Relaxed point defects in BeSiN2 (Pna21)

Each is one defect in a periodic cell, named by the atoms that it adds and removes. Nearby atoms may have rearranged, and its site needn't be the most stable one. Unless it was free, the lattice is the bulk crystal's, which may come from another functional.

One interstitial F atom (Be32FN64Si32, charge +1), loosely relaxed in r2SCAN:
129
Lattice="0 5.7415 -9.3459 0 -5.7415 -9.3459 -9.941 5.7415 0" pbc="T T T"
Be -0.416 -0.727 -16.355
Si -5.399 2.145 -16.35
Be -7.878 3.582 -16.362
Si -2.907 0.706 -16.344
N -2.065 2.123 -15.797
N -4.583 3.565 -15.782
N -7.067 5.037 -15.784
N -9.52 6.471 -15.802
Si -2.064 -0.733 -14.005
Be -4.533 0.743 -13.976
Be -7.059 2.138 -14.029
Be -2.073 2.14 -14.026
Si -9.529 3.576 -14.028
Si -4.55 3.577 -14.038
Si -7.047 5.014 -14.042
Be -9.542 6.452 -14.038
N -0.423 -0.745 -13.459
N -5.38 2.154 -13.457
N -7.887 3.592 -13.482
N -2.907 3.594 -13.481
N -5.401 4.993 -13.487
N -7.864 6.445 -13.471
N -2.879 0.688 -13.419
N -0.409 2.156 -13.43
Be -5.391 5.004 -11.763
Si -0.433 -3.6 -11.681
Be -2.887 -2.165 -11.659
Be -5.389 -0.73 -11.659
Be -0.419 -0.73 -11.688
Si -2.907 0.704 -11.674
Si -5.41 2.115 -11.727
Si -0.435 2.146 -11.682
Be -7.895 3.567 -11.734
Be -2.876 3.57 -11.736
Si -7.91 6.472 -11.738
Si -7.897 0.722 -11.648
N -4.553 3.524 -11.198
N -7.112 5.031 -11.204
N -2.093 -0.71 -11.085
N -4.556 0.721 -11.126
N -7.032 2.138 -11.12
N -2.071 2.126 -11.118
N -9.556 3.559 -11.1
N -2.102 5.026 -11.101
N -9.528 6.471 -11.127
N -4.549 6.461 -11.15
N -7.049 7.851 -11.108
N -9.561 9.304 -11.088
Si -4.467 3.483 -9.493
Si -7.148 5.025 -9.498
Be -7.038 2.155 -9.352
Si -9.53 3.576 -9.351
Si -2.063 5.021 -9.352
Be -4.49 6.547 -9.416
Be -2.069 -3.595 -9.343
Si -4.549 -2.153 -9.339
Si -7.039 -0.725 -9.339
Si -2.063 -0.726 -9.341
Be -9.537 0.713 -9.34
Be -4.56 0.701 -9.345
Be -2.057 2.13 -9.344
N -5.355 5.048 -9.298
Be -9.543 6.454 -9.349
Be -7.049 7.882 -9.342
Si -9.525 9.323 -9.343
N -0.396 -3.577 -8.755
N -2.909 -2.143 -8.785
N -5.397 -0.74 -8.785
N -0.421 -0.744 -8.785
N -7.847 0.704 -8.764
N -2.882 0.695 -8.761
N -5.351 2.201 -8.765
N -0.394 2.158 -8.757
N -7.872 3.62 -8.806
N -2.918 3.606 -8.787
N -0.431 4.997 -8.78
N -7.823 6.414 -8.751
N -2.89 6.433 -8.752
N -5.357 7.895 -8.759
N -7.883 9.338 -8.785
F -5.658 4.689 -7.878
Si -0.424 -3.596 -7.007
Be -2.899 -2.161 -7.014
Be -5.388 -0.721 -7.015
Be -0.414 -0.727 -7.009
Si -7.877 0.721 -7.015
Si -2.91 0.712 -7.01
Si -0.426 2.143 -7.008
Si -5.377 2.167 -6.992
Be -7.875 3.599 -6.979
Be -2.905 3.578 -6.976
Si -7.883 6.436 -6.983
N -4.553 0.729 -6.458
N -7.027 2.145 -6.457
N -7.04 7.862 -6.455
N -2.093 -0.709 -6.433
N -2.065 2.127 -6.447
N -9.549 3.562 -6.417
Be -5.375 5.047 -6.356
N -2.099 5.028 -6.411
N -9.526 6.47 -6.447
N -4.534 6.496 -6.392
N -9.554 9.305 -6.428
N -4.53 3.517 -6.292
N -7.142 5.042 -6.273
Si -2.063 -0.729 -4.689
Be -4.563 0.702 -4.683
Be -7.054 2.148 -4.679
Be -2.067 2.139 -4.673
Si -9.533 3.573 -4.666
Be -9.54 6.454 -4.666
Si -4.524 3.526 -4.58
Si -7.098 5.009 -4.565
N -0.429 -0.746 -4.109
N -2.882 0.688 -4.097
N -5.384 2.134 -4.055
N -0.401 2.159 -4.082
N -7.905 3.573 -4.06
N -2.888 3.592 -4.062
N -5.402 4.984 -4.121
N -7.872 6.452 -4.038
Si -2.902 0.705 -2.355
Be -0.417 -0.729 -2.336
Si -5.416 2.135 -2.322
Be -7.892 3.571 -2.309
N -2.07 2.116 -1.766
N -9.534 6.47 -1.757
N -4.59 3.554 -1.743
N -7.07 5.035 -1.743

One interstitial F atom (Be80FN160Si80, charge -1), relaxed in r2SCAN:
321
Lattice="-4.9705 0 -14.0189 4.9705 11.4831 -9.3459 4.9705 -11.4831 -9.3459" pbc="T T T"
Be 4.562 -0.714 -30.372
N 5.386 0.739 -29.816
Be 2.893 -3.593 -28.037
Si 2.909 -0.72 -28.038
Be 5.387 0.719 -28.049
Be 2.899 2.151 -28.041
Si 2.906 5.026 -28.04
N 4.546 -0.741 -27.472
N 4.575 2.173 -27.447
Si 2.06 -5.027 -25.699
Si 4.544 -3.589 -25.699
Be 2.073 -2.154 -25.702
Be 4.558 -0.72 -25.701
Si 2.066 0.717 -25.701
Si 4.548 2.151 -25.7
Be 2.079 3.593 -25.702
Si 2.062 6.459 -25.702
N 2.877 -6.443 -25.114
N 2.904 -3.61 -25.138
N 5.354 -2.171 -25.104
N 2.877 -0.702 -25.111
N 5.387 0.736 -25.13
N 2.908 2.134 -25.138
N 2.879 5.042 -25.113
Be 0.388 -10.774 -23.388
Si 0.42 -7.896 -23.362
Si 2.908 -6.46 -23.362
Be 0.41 -5.023 -23.365
Be 2.895 -3.591 -23.364
Si 0.423 -2.153 -23.365
Si 5.39 -2.151 -23.359
Si 2.907 -0.718 -23.364
Be 0.413 0.72 -23.365
Be 5.38 0.719 -23.362
Be 2.897 2.151 -23.365
Si 0.425 3.59 -23.365
Si 5.391 3.585 -23.362
Si 2.907 5.022 -23.364
Be 0.409 6.459 -23.365
Si 0.417 9.326 -23.362
N 2.059 -7.871 -22.803
N 2.089 -5.038 -22.777
N 4.575 -3.567 -22.773
N 2.064 -2.135 -22.804
N 4.547 -0.735 -22.799
N 2.093 0.7 -22.776
N 7.061 0.7 -22.773
N 4.576 2.168 -22.772
N 2.065 3.605 -22.802
N 4.547 4.999 -22.801
N 2.089 6.436 -22.777
Si -0.421 -9.333 -21.029
Be 2.063 -7.884 -20.998
Be -0.418 -6.46 -21.03
Si 2.06 -5.019 -21.028
Si -0.425 -3.588 -21.03
Si 4.546 -3.589 -21.026
Be 2.072 -2.151 -21.03
Be 7.04 -2.151 -21.027
Be -0.412 -0.72 -21.029
Be 4.556 -0.718 -21.028
Si 2.061 0.719 -21.028
Si 7.031 0.718 -21.025
Si -0.423 2.153 -21.028
Si 4.546 2.153 -21.025
Be 2.072 3.589 -21.029
Be -0.414 5.019 -21.03
Be 4.556 5.024 -21.028
Si 2.06 6.455 -21.028
Si -0.435 7.885 -21.027
Be 2.045 9.316 -21.007
N 0.418 -5.002 -20.47
N 5.393 -5.001 -20.465
N 2.905 -3.602 -20.469
N 0.421 0.737 -20.467
N 5.389 0.737 -20.464
N 2.905 2.134 -20.467
N 0.417 6.471 -20.468
N 2.905 7.862 -20.464
N 0.369 -7.899 -20.436
N 2.875 -6.425 -20.435
N 0.392 -2.17 -20.443
N 5.359 -2.169 -20.438
N 2.876 -0.699 -20.442
N 7.841 -0.702 -20.439
N 0.393 3.571 -20.441
N 5.36 3.572 -20.438
N 2.875 5.036 -20.441
N 0.364 9.295 -20.432
Be 2.875 -9.31 -18.686
Si 0.418 -7.891 -18.69
Si 2.904 -6.457 -18.689
Be 0.41 -5.024 -18.699
Be 5.379 -5.027 -18.693
Be -2.076 -3.591 -18.7
Be 2.896 -3.59 -18.695
Si 0.423 -2.155 -18.695
Si 5.388 -2.155 -18.69
Si -2.063 -0.72 -18.689
Si 2.908 -0.717 -18.695
Si 7.87 -0.724 -18.689
Be 0.411 0.72 -18.691
Be 5.381 0.719 -18.69
Be -2.072 2.153 -18.691
Be 2.897 2.151 -18.693
Be 7.866 2.154 -18.69
Si 0.422 3.589 -18.692
Si 5.391 3.591 -18.69
Si -2.065 5.022 -18.693
Si 2.906 5.023 -18.693
Be 0.407 6.46 -18.693
Be 2.89 7.891 -18.686
Si 0.418 9.323 -18.686
N 2.081 -10.784 -18.081
N 2.048 -7.855 -18.103
N -0.428 -6.473 -18.129
N 4.546 -6.477 -18.13
N 2.091 -5.035 -18.104
N -0.398 -3.578 -18.121
N 4.575 -3.573 -18.103
N 2.066 -2.135 -18.14
N 7.025 -2.14 -18.129
N 9.501 -0.75 -18.131
N -0.419 -0.739 -18.136
N 4.546 -0.737 -18.13
N 2.095 0.701 -18.107
N 7.057 0.699 -18.103
N -0.392 2.171 -18.105
N 4.577 2.171 -18.103
N 2.065 3.605 -18.135
N 7.029 3.61 -18.13
N -0.424 5.006 -18.135
N 4.546 5.007 -18.131
N 2.088 6.436 -18.102
N -0.404 7.905 -18.1
N 2.044 9.319 -18.082
Be 2.068 -7.889 -16.35
Be -0.413 -6.465 -16.357
Be 4.557 -6.464 -16.359
Si 2.063 -5.027 -16.357
Si 7.027 -5.029 -16.356
Si -0.422 -3.606 -16.376
Si 4.548 -3.593 -16.355
Be -2.901 -2.155 -16.366
Be 2.079 -2.159 -16.371
Be 7.04 -2.154 -16.354
Be -0.41 -0.73 -16.358
Be 4.555 -0.72 -16.354
Si -2.916 0.716 -16.361
Si 2.065 0.719 -16.359
Si 7.032 0.718 -16.353
Si -0.42 2.161 -16.354
Si 4.547 2.154 -16.353
Be -2.9 3.589 -16.356
Be 2.074 3.594 -16.362
Be 7.043 3.589 -16.356
Be -0.412 5.026 -16.364
Be 4.558 5.025 -16.358
Si 2.062 6.461 -16.354
Si 4.545 7.897 -16.357
Si 2.059 -10.762 -16.345
Be 2.063 9.322 -16.342
N 2.905 -9.346 -15.783
N 0.388 -7.914 -15.762
N 2.878 -6.442 -15.763
N 0.421 -5.017 -15.799
N 5.389 -5.009 -15.793
N -2.06 -3.61 -15.802
N 2.91 -3.612 -15.795
N 7.866 -3.615 -15.793
N 0.415 -2.204 -15.813
N 5.359 -2.172 -15.766
N -2.102 -0.71 -15.799
N 2.875 -0.701 -15.767
N 7.84 -0.702 -15.765
N 0.426 0.74 -15.811
N 5.389 0.736 -15.793
N -2.066 2.135 -15.808
N 2.907 2.136 -15.795
N 7.872 2.136 -15.794
N 0.402 3.591 -15.79
N 5.361 3.573 -15.768
N 2.882 5.045 -15.769
N 0.422 6.481 -15.794
N 5.39 6.48 -15.795
N 2.908 7.872 -15.785
N 2.872 10.782 -15.759
Si 0.441 -2.206 -14.067
Be 2.896 -9.331 -14.019
Si 5.392 -7.893 -14.018
Si 2.908 -6.461 -14.017
Be 0.41 -5.036 -14.021
Be 5.382 -5.024 -14.018
Be -2.073 -3.594 -14.021
Be 2.906 -3.594 -14.02
Si 5.392 -2.154 -14.018
Si -2.075 -0.733 -14.049
Si 2.903 -0.721 -14.015
Be 0.421 0.72 -14.045
Be 5.383 0.719 -14.019
Be -2.083 2.154 -14.04
Be 2.896 2.154 -14.015
Si 0.442 3.63 -14.038
Si 5.397 3.592 -14.021
Si 2.918 5.032 -14.019
Be 0.41 6.47 -14.018
Be 5.385 6.463 -14.021
Be 2.898 7.893 -14.017
Si 2.906 10.764 -14.015
N -0.396 -0.825 -13.582
N 2.061 -7.876 -13.454
N 4.548 -6.478 -13.455
N -2.913 -2.152 -13.464
N 2.072 -2.152 -13.469
N 7.032 -2.136 -13.457
N 4.549 -0.738 -13.458
N -2.993 0.675 -13.501
N -0.355 2.244 -13.476
N 2.078 3.622 -13.464
N 7.036 3.609 -13.459
N -0.419 5.033 -13.465
N 4.557 5.011 -13.458
N 2.061 9.349 -13.453
N 4.574 -9.309 -13.434
N 2.093 -5.044 -13.43
N 7.06 -5.044 -13.429
N -0.387 -3.601 -13.44
N 4.582 -3.575 -13.429
N 2.101 0.701 -13.419
N 7.065 0.699 -13.43
N 4.587 2.173 -13.432
N 2.096 6.447 -13.429
N 7.061 6.443 -13.432
N 4.577 7.911 -13.43
F -1.186 0.642 -12.257
Si 4.542 -9.329 -11.687
Be 2.07 -7.892 -11.682
Be 4.557 -6.463 -11.681
Si 2.06 -5.022 -11.682
Si -0.426 -3.585 -11.688
Si 4.547 -3.59 -11.681
Be 2.071 -2.146 -11.687
Be -0.413 -0.697 -11.677
Be 4.564 -0.721 -11.682
Si -2.881 0.717 -11.689
Si 2.101 0.734 -11.659
Si -0.442 2.126 -11.684
Si 4.568 2.162 -11.684
Be 2.067 3.592 -11.683
Be -0.411 5.017 -11.683
Be 4.561 5.025 -11.682
Si 2.061 6.46 -11.681
Si 4.546 7.895 -11.681
Be 4.553 10.763 -11.687
N 2.901 -9.346 -11.121
N 5.359 -7.913 -11.095
N 2.875 -6.442 -11.094
N 0.42 -5.004 -11.122
N 5.39 -5.007 -11.12
N 2.907 -3.608 -11.121
N 0.394 -2.172 -11.096
N 5.368 -2.174 -11.094
N 2.905 -0.704 -11.092
N 5.4 0.738 -11.121
N 2.945 2.156 -11.119
N 0.39 3.58 -11.101
N 5.379 3.579 -11.094
N 2.882 5.046 -11.094
N 5.393 6.479 -11.121
N 2.905 7.877 -11.12
N 5.359 9.312 -11.095
N -2.228 -0.794 -11.002
N 0.554 0.794 -10.999
N -2.122 2.226 -11.049
Si 0.417 3.585 -9.358
Si 2.905 -6.458 -9.346
Be 0.409 -5.018 -9.35
Be 2.892 -3.585 -9.349
Si 0.412 -2.144 -9.348
Si -2.096 -0.74 -9.311
Si 2.912 -0.716 -9.343
Be 0.44 0.734 -9.32
Be 2.904 2.154 -9.345
Si 2.905 5.02 -9.347
Be 2.894 7.89 -9.346
N 4.56 -9.306 -8.761
N 4.545 -6.475 -8.787
N 2.09 -5.039 -8.76
N -0.395 -3.571 -8.758
N 4.576 -3.57 -8.759
N 2.059 -2.13 -8.787
N -0.437 -0.74 -8.77
N 4.554 -0.738 -8.782
N 4.585 2.172 -8.755
N 2.061 3.606 -8.785
N 4.547 5.003 -8.785
N 2.09 6.439 -8.758
N 4.571 7.904 -8.758
N 2.121 0.701 -8.731
N -0.396 2.179 -8.743
Si 2.059 -5.021 -7.013
Be 2.07 -2.149 -7.014
Be -0.415 -0.718 -7.01
Si 2.069 0.719 -6.997
Si -0.425 2.155 -7.006
Be 2.07 3.588 -7.013
N 2.904 -3.605 -6.453
N 2.871 -6.438 -6.423
N 0.391 -2.17 -6.421
N 2.88 -0.704 -6.416
N 0.423 0.738 -6.444
N 2.91 2.139 -6.442
N 0.393 3.574 -6.418
N 2.875 5.038 -6.422
Si 0.421 -2.153 -4.674
Be 0.411 0.72 -4.675
N 2.062 -2.139 -4.117
N -0.424 -0.739 -4.113
N 2.092 0.701 -4.092
N 2.062 3.608 -4.111
N 0.405 0.733 -1.801
